Relaxed surfaces of PdSe2 (Pa-3)

Miller indices refer to the conventional cell with roughly a = 6.2 Å. A slab's termination, or an adsorbate's site, needn't be the most stable one. Unless it was free, the lattice is the bulk crystal's, which may come from another functional.

A (100) slab with H added as an adsorbate (1 H, 8 Pd and 16 Se atoms), relaxed in RPBE with the first 12 atoms held:
25
Lattice="6.3369 0 0 0 6.3369 0 0 0 25.1886" pbc="T T F"
Se 2.41 2.348 5.7
Se 0.759 5.516 5.7
Pd 0.047 3.133 6.433
Pd 3.122 6.301 6.433
Se 5.624 0.684 6.929
Se 3.881 3.852 6.929
Se 2.468 0.772 9.061
Se 0.7 3.94 9.061
Pd 0.008 0.054 9.715
Pd 3.161 3.222 9.715
Se 5.625 2.515 10.394
Se 3.88 5.684 10.394
Se 2.43 2.548 12.322
Se 0.675 5.707 12.349
Pd 3.152 0.074 12.973
Pd 6.283 3.248 13.008
Se 5.605 0.808 13.689
Se 3.821 3.97 13.67
H 2.655 0.478 14.622
Se 0.575 3.944 15.821
Se 2.25 0.842 16.252
Pd 6.117 0.059 16.351
Pd 3.079 3.27 16.389
Se 5.451 2.47 17.08
Se 3.849 5.557 17.193

A (100) slab with H added as an adsorbate (1 H, 8 Pd and 16 Se atoms), relaxed in RPBE with the first 12 atoms held:
25
Lattice="6.3369 0 0 0 6.3369 0 0 0 25.1886" pbc="T T F"
Se 2.41 2.348 5.7
Se 0.759 5.516 5.7
Pd 0.047 3.133 6.433
Pd 3.122 6.301 6.433
Se 5.624 0.684 6.929
Se 3.881 3.852 6.929
Se 2.468 0.772 9.061
Se 0.7 3.94 9.061
Pd 0.008 0.054 9.715
Pd 3.161 3.222 9.715
Se 5.625 2.515 10.394
Se 3.88 5.684 10.394
Se 2.459 2.477 12.231
Se 0.67 5.66 12.247
Pd 3.13 0.001 12.935
Pd 6.331 3.21 12.929
Se 5.575 0.725 13.596
Se 3.853 3.874 13.599
Se 0.667 3.752 15.467
Se 2.244 0.467 15.672
Pd 3.002 2.904 16.142
Pd 6.096 6.054 16.159
Se 3.753 5.215 16.857
Se 5.108 1.892 17.288
H 4.239 1.156 18.269

A (100) slab with H added as an adsorbate (1 H, 8 Pd and 16 Se atoms), relaxed in RPBE with the first 12 atoms held:
25
Lattice="6.3369 0 0 0 6.3369 0 0 0 25.1886" pbc="T T F"
Se 2.41 2.348 5.7
Se 0.759 5.516 5.7
Pd 0.047 3.133 6.433
Pd 3.122 6.301 6.433
Se 5.624 0.684 6.929
Se 3.881 3.852 6.929
Se 2.468 0.772 9.061
Se 0.7 3.94 9.061
Pd 0.008 0.054 9.715
Pd 3.161 3.222 9.715
Se 5.625 2.515 10.394
Se 3.88 5.684 10.394
Se 2.457 2.488 12.239
Se 0.726 5.634 12.249
Pd 3.153 0.025 12.955
Pd 0.018 3.193 12.986
Se 5.631 0.723 13.593
Se 3.864 3.913 13.57
Se 2.465 0.686 15.576
Se 0.691 3.831 15.573
Pd 6.257 0.036 16.086
Pd 3.191 3.156 16.099
Se 5.55 2.428 16.878
Se 3.839 5.528 16.875
H 0.277 6.09 17.57

A (100) slab (8 Pd and 16 Se atoms), relaxed in RPBE with the first 12 atoms held:
24
Lattice="6.3369 0 0 0 6.3369 0 0 0 25.1886" pbc="T T F"
Se 2.41 2.348 5.7
Se 0.759 5.516 5.7
Pd 0.047 3.133 6.433
Pd 3.122 6.301 6.433
Se 5.624 0.684 6.929
Se 3.881 3.852 6.929
Se 2.468 0.772 9.061
Se 0.7 3.94 9.061
Pd 0.008 0.054 9.715
Pd 3.161 3.222 9.715
Se 5.625 2.515 10.394
Se 3.88 5.684 10.394
Se 2.459 2.522 12.301
Se 0.711 5.689 12.299
Pd 3.178 0.055 12.97
Pd 6.329 3.223 12.97
Se 5.637 0.772 13.634
Se 3.87 3.941 13.635
Se 2.451 0.693 15.773
Se 0.712 3.862 15.772
Pd 3.211 3.142 16.269
Pd 6.287 6.311 16.268
Se 5.576 2.358 17
Se 3.924 5.528 17.002

A (100) slab with CO added as an adsorbate (1 C, 1 O, 8 Pd and 16 Se atoms), relaxed in RPBE with the first 12 atoms held:
26
Lattice="6.3369 0 0 0 6.3369 0 0 0 25.1886" pbc="T T F"
Se 2.41 2.348 5.7
Se 0.759 5.516 5.7
Pd 0.047 3.133 6.433
Pd 3.122 6.301 6.433
Se 5.624 0.684 6.929
Se 3.881 3.852 6.929
Se 2.468 0.772 9.061
Se 0.7 3.94 9.061
Pd 0.008 0.054 9.715
Pd 3.161 3.222 9.715
Se 5.625 2.515 10.394
Se 3.88 5.684 10.394
Se 2.447 2.474 12.213
Se 0.688 5.671 12.291
Pd 3.186 0.036 12.935
Pd 6.325 3.163 12.972
Se 3.856 3.92 13.524
Se 5.655 0.698 13.747
Se 2.433 0.721 15.499
Se 0.625 3.827 15.511
Pd 3.096 3.162 16.046
Pd 6.263 0.034 16.33
Se 5.442 2.52 16.847
Se 3.705 5.528 16.842
C 0.404 6.079 18.246
O 0.524 6.095 19.388
